Relaxed surfaces of La16TbIr15O48 (P1)

Miller indices refer to the conventional cell with roughly a = 11.8 Å, b = 9.6 Å, c = 12.4 Å, alpha = 119.9°, beta = 61.7°, gamma = 90.1°. A slab's termination, or an adsorbate's site, needn't be the most stable one. Unless it was free, the lattice is the bulk crystal's, which may come from another functional.

A (001) slab (30 Ir, 32 La, 96 O and 2 Tb atoms), relaxed in r2SCAN with the first 92 atoms held:
160
Lattice="9.6384 0 0 0.0247 11.863 0 0 0 35.1132" pbc="T T F"
O 3.236 3.174 12.426
O 8.142 5.728 12.429
O 3.263 9.265 12.42
O 8.069 11.702 12.367
Ir 0.374 0.034 13.036
Ir 5.196 2.96 13.03
Ir 0.456 5.922 13.023
Ir 5.212 8.928 13.037
O 2.365 0.213 13.53
O 7.173 2.786 13.646
O 7.191 8.685 13.622
O 2.404 6.126 13.702
La 6.729 0.436 14.148
O 0.247 4.173 14.076
O 4.982 4.756 14.102
O 0.186 10.065 14.065
O 4.911 10.725 14.076
La 6.816 6.356 14.246
La 1.946 8.465 14.229
La 1.933 2.516 14.281
O 4.582 7.71 14.647
O 9.361 1.197 14.695
O 4.549 1.781 14.678
O 9.44 7.042 14.664
Ir 8.5 3.055 15.223
Ir 8.515 8.853 15.202
Ir 3.571 11.861 15.236
Ir 3.688 5.934 15.304
O 7.604 10.554 15.78
O 2.773 4.149 15.913
O 7.549 4.801 15.899
O 2.73 10.046 15.861
O 7.254 1.955 16.343
La 5.337 3.43 16.314
La 0.575 5.517 16.309
La 5.286 9.241 16.278
La 0.617 11.416 16.276
O 7.187 7.733 16.442
O 2.321 1.196 16.501
O 2.384 7.114 16.468
O 4.801 11.665 16.797
O 0.158 3.181 16.872
O 4.99 5.766 16.918
O 0.163 9.069 16.854
La 6.922 0.023 17.545
Ir 2.13 8.894 17.542
Ir 2.129 3.002 17.561
Ir 6.953 5.952 17.576
O 8.92 6.115 18.197
O 4.105 8.709 18.24
O 9.052 0.236 18.313
O 4.096 2.826 18.259
O 1.889 4.781 18.65
O 1.926 10.701 18.603
La 3.626 0.482 18.84
La 8.593 2.678 18.839
O 6.738 4.242 18.78
La 3.706 6.378 18.8
La 8.539 8.457 18.792
O 6.645 9.953 18.766
O 1.508 1.869 19.24
O 1.492 7.742 19.187
O 6.29 1.354 19.32
O 6.365 7.052 19.286
Ir 0.675 0.047 19.84
Ir 0.567 5.963 19.807
Ir 5.39 3.06 19.91
Ir 5.412 8.832 19.889
O 4.531 4.885 20.442
O 9.341 10.112 20.423
O 4.547 10.691 20.399
O 9.201 4.266 20.477
Tb 7.112 5.522 20.827
La 2.327 9.354 20.816
La 2.358 3.454 20.862
La 7.17 11.453 20.925
O 8.955 1.22 20.979
O 4.092 1.828 21.029
O 8.859 7.082 21
O 4.036 7.728 21.035
O 1.887 5.781 21.401
O 6.72 3.344 21.454
O 6.717 9.116 21.46
O 1.985 11.67 21.464
Ir 3.912 0.002 22.057
Ir 8.668 3.008 22.071
Ir 3.855 5.976 22.071
Ir 8.677 8.902 22.065
O 5.846 6.155 22.564
O 5.861 0.205 22.736
O 1.008 2.764 22.656
O 1.016 8.728 22.68
O 2.055 11.344 8.096
La 4.12 5.4 8.227
O 5.88 3.604 8.312
Ir 3.589 10.795 8.891
Ir 7.653 3.133 9.03
O 2.439 6.812 9.071
O 5.328 11.591 9.209
O 5.57 6.513 9.339
O 3.76 8.996 9.331
La 6.171 8.921 9.493
O 7.659 1.307 9.583
O 0.199 2.757 9.583
O 8.031 4.911 9.595
La 0.439 0.394 9.676
O 3.161 4.039 9.713
La 0.366 6.347 9.838
O 7.991 10.502 9.846
La 4.83 2.3 9.953
O 7.964 7.65 10.259
O 2.713 1.193 10.383
Ir 2.625 8.17 10.692
Ir 6.867 6.02 10.839
Ir 6.718 11.808 10.768
Ir 1.844 2.945 10.919
O 5.788 4.189 11.384
O 1.075 4.821 11.404
O 5.723 10.124 11.461
O 1.084 10.83 11.462
La 8.512 3.409 11.832
La 3.736 5.581 11.814
Tb 3.532 11.384 11.798
O 0.949 7.636 11.905
La 8.789 9.339 11.867
O 5.346 1.088 12.004
O 0.557 1.816 12.09
O 5.582 7.115 12.073
O 3.642 10.104 23.007
O 3.684 4.125 23.1
O 8.418 4.767 23.109
La 5.389 8.509 23.3
O 8.217 10.532 23.268
La 0.466 0.306 23.414
La 0.629 6.321 23.372
La 5.553 2.493 23.498
O 3.042 0.973 23.648
O 8.127 1.977 23.722
O 3.264 7.091 23.678
O 8.067 7.757 23.675
Ir 2.281 2.82 24.223
Ir 7.083 5.929 24.217
Ir 2.398 8.904 24.214
Ir 6.633 11.235 24.37
O 6.134 4.263 24.933
O 1.51 4.562 24.926
O 1.313 10.489 24.956
La 3.85 5.396 25.116
O 5.406 0.705 25.217
O 1.13 1.725 25.349
La 8.943 3.624 25.297
O 1.377 7.609 25.339
O 5.75 6.965 25.398
O 8.644 5.892 25.487
O 4.08 9.15 25.515
La 3.493 11.4 25.488
La 9.059 8.652 25.686
O 6.693 10.337 25.993
Ir 6.053 8.609 26.319
O 7.563 8.199 27.35
